Relaxed crystal structures

LuMoO4 (P2/c), no spin, relaxed in r2SCAN:
{"group": "P2/c", "cell": {"a": 5.028, "b": 5.399, "c": 5.184, "beta": 97.16}, "sites": [["Lu", "2e", 0, 0.239, 0.25], ["Mo", "2f", 0.5, 0.6976, 0.25], ["O", "4g", 0.2407, 0.0858, 0.6068], ["O", "4g", 0.2689, 0.4326, 0.9938]]}

LuMoO4 (P-1), no spin, relaxed in r2SCAN:
{"group": "P-1", "cell": {"a": 5.106, "b": 5.502, "c": 5.503, "alpha": 81.3, "beta": 101.06, "gamma": 93.11}, "sites": [["Lu", "2i", 0.4658, 0.6999, 0.1998], ["Mo", "2i", -0.0269, 0.1726, 0.308], ["O", "2i", 0.1995, 0.8576, 0.4165], ["O", "2i", 0.7612, 0.9885, 0.08], ["O", "2i", 0.2791, 0.3505, 0.394], ["O", "2i", 0.7545, 0.4447, 0.1336]]}
